Relaxed structures from a DFT study of these cases:
- S in place of one Ta atom 1.3 Å below the Al-terminated Al3Ta(110) surface
- S in place of one Ta atom 4.0 Å below the Al-terminated Al3Ta(110) surface

They can include metastable forms, forms that only their symmetry keeps from distorting, and reference structures, such as a clean host or a free molecule. Many lattices were held, and may come from another functional. Learned potentials proposed many of the starting structures, and made any amorphous part.

A slab (42 Al, 1 S and 11 Ta atoms), relaxed in rev-vdW-DF2 with the first 18 atoms held:
54
Lattice="8.5481 0 0 -4.2741 8.1571 0 0 0 24.4" pbc="T T F"
Al 2.137 1.359 5.5
Al 6.411 1.359 5.5
Al -2.137 4.079 5.5
Al 2.137 4.079 5.5
Al -2.137 6.798 5.5
Al 2.137 6.798 5.5
Ta 0 0 6.859
Al 4.274 0 6.859
Al 0 2.719 6.859
Ta 4.274 2.719 6.859
Ta 0 5.438 6.859
Al 4.274 5.438 6.859
Al 2.137 1.359 8.219
Al 6.411 1.359 8.219
Al -2.137 4.079 8.219
Al 2.137 4.079 8.219
Al -2.137 6.798 8.219
Al 2.137 6.798 8.219
Ta 4.27 0.008 9.596
Ta -0.004 2.711 9.596
Al 4.269 2.728 9.584
Al 0.018 5.438 9.592
Ta 4.279 5.438 9.615
Al 4.268 8.148 9.584
Al 2.128 1.366 10.936
Al 6.402 1.353 10.936
Al 6.402 4.085 10.94
Al -2.147 6.791 10.94
Al 2.155 4.086 10.969
Al 2.155 6.79 10.969
Al 4.265 0.012 12.291
Al -0.009 2.707 12.291
Ta 4.268 2.74 12.294
Ta 0.027 5.438 12.319
Ta 4.268 8.136 12.295
Al 4.27 5.438 12.466
Al 6.4 1.344 13.617
Al 2.126 1.376 13.618
Al 2.112 4.038 13.726
Al 6.41 4.052 13.656
Al -2.138 6.825 13.656
Al 2.113 6.839 13.727
Ta 4.262 0.038 14.969
Ta -0.013 2.682 14.969
Al -0.174 5.439 15.095
Al 4.416 2.827 15.155
Al -4.132 8.051 15.155
S 3.273 5.436 15.452
Al 6.462 1.302 16.237
Al 2.188 1.419 16.238
Al -2.095 4.08 16.424
Al -2.095 6.797 16.424
Al 1.557 4.132 16.742
Al 1.553 6.746 16.745

A slab (42 Al, 1 S and 11 Ta atoms), relaxed in rev-vdW-DF2 with the first 18 atoms held:
54
Lattice="8.5481 0 0 -4.2741 8.1571 0 0 0 24.4" pbc="T T F"
Al 2.137 1.359 5.5
Al 6.411 1.359 5.5
Al -2.137 4.079 5.5
Al 2.137 4.079 5.5
Al -2.137 6.798 5.5
Al 2.137 6.798 5.5
Ta 0 0 6.859
Al 4.274 0 6.859
Al 0 2.719 6.859
Ta 4.274 2.719 6.859
Ta 0 5.438 6.859
Al 4.274 5.438 6.859
Al 2.137 1.359 8.219
Al 6.411 1.359 8.219
Al -2.137 4.079 8.219
Al 2.137 4.079 8.219
Al -2.137 6.798 8.219
Al 2.137 6.798 8.219
Ta 4.274 0.008 9.592
Ta 0 2.711 9.592
Al 4.274 2.728 9.581
Al 0.005 5.438 9.596
Ta 4.274 5.438 9.624
Al 4.274 8.148 9.58
Al 2.136 1.359 10.934
Al 6.41 1.359 10.934
Al 6.4 4.087 10.948
Al -2.148 6.789 10.947
Al 2.147 4.084 10.959
Al 2.148 6.792 10.959
Al 4.271 0.004 12.293
Al -0.003 2.714 12.293
Ta 4.273 2.732 12.274
Ta 0.005 5.438 12.32
Ta 4.273 8.143 12.274
Al 4.27 5.438 12.509
Al 2.127 1.367 13.613
Al 6.401 1.352 13.613
Al 6.403 4.047 13.656
Al 2.139 4.062 13.695
Al -2.144 6.828 13.656
Al 2.139 6.814 13.695
Ta -0.01 2.723 14.963
Ta -0.01 8.152 14.963
Al 4.234 2.818 15.186
Al -0.045 5.438 15.168
Al 4.235 8.057 15.186
Al 2.118 1.276 16.225
Al 6.392 1.442 16.225
Al -2.112 4.118 16.399
Al -2.112 6.756 16.399
Al 1.93 3.918 16.503
Al 1.932 6.957 16.501
S 2.368 5.438 18.063

A slab (42 Al, 1 S and 11 Ta atoms), relaxed in rev-vdW-DF2 with the first 18 atoms held:
54
Lattice="8.5481 0 0 -4.2741 8.1571 0 0 0 24.4" pbc="T T F"
Al 2.137 1.359 5.5
Al 6.411 1.359 5.5
Al -2.137 4.079 5.5
Al 2.137 4.079 5.5
Al -2.137 6.798 5.5
Al 2.137 6.798 5.5
Ta 0 0 6.859
Al 4.274 0 6.859
Al 0 2.719 6.859
Ta 4.274 2.719 6.859
Ta 0 5.438 6.859
Al 4.274 5.438 6.859
Al 2.137 1.359 8.219
Al 6.411 1.359 8.219
Al -2.137 4.079 8.219
Al 2.137 4.079 8.219
Al -2.137 6.798 8.219
Al 2.137 6.798 8.219
Ta 4.273 0 9.625
Ta -0.001 2.716 9.617
Al 4.321 2.728 9.594
Al 0.047 5.43 9.593
Ta 4.273 5.441 9.617
Al 8.529 0 9.662
Al 2.19 1.419 10.897
Al 6.429 1.365 10.946
Al -2.084 6.739 10.897
Al 2.155 6.792 10.946
Al 2.132 4.08 10.964
Al 6.406 4.077 10.964
Al 4.358 0 12.335
Ta 4.265 2.708 12.329
Ta -0.009 5.449 12.329
S 0.963 0 12.416
Al -0.027 2.636 12.352
Al 4.247 5.521 12.352
Al 6.432 1.364 13.69
Al 2.108 4.092 13.657
Al 6.382 4.065 13.657
Al 2.158 6.793 13.69
Al 2.229 1.446 13.781
Al -2.045 6.711 13.781
Ta 4.288 0 15.04
Ta -0.019 2.74 15.087
Ta 4.255 5.416 15.087
Al 4.296 2.716 15.28
Al 0.021 5.44 15.28
Al 8.517 0 15.384
Al 6.397 1.362 16.341
Al -2.133 4.092 16.3
Al 2.141 4.065 16.3
Al 2.123 6.795 16.341
Al 2.116 1.332 16.38
Al -2.158 6.824 16.38
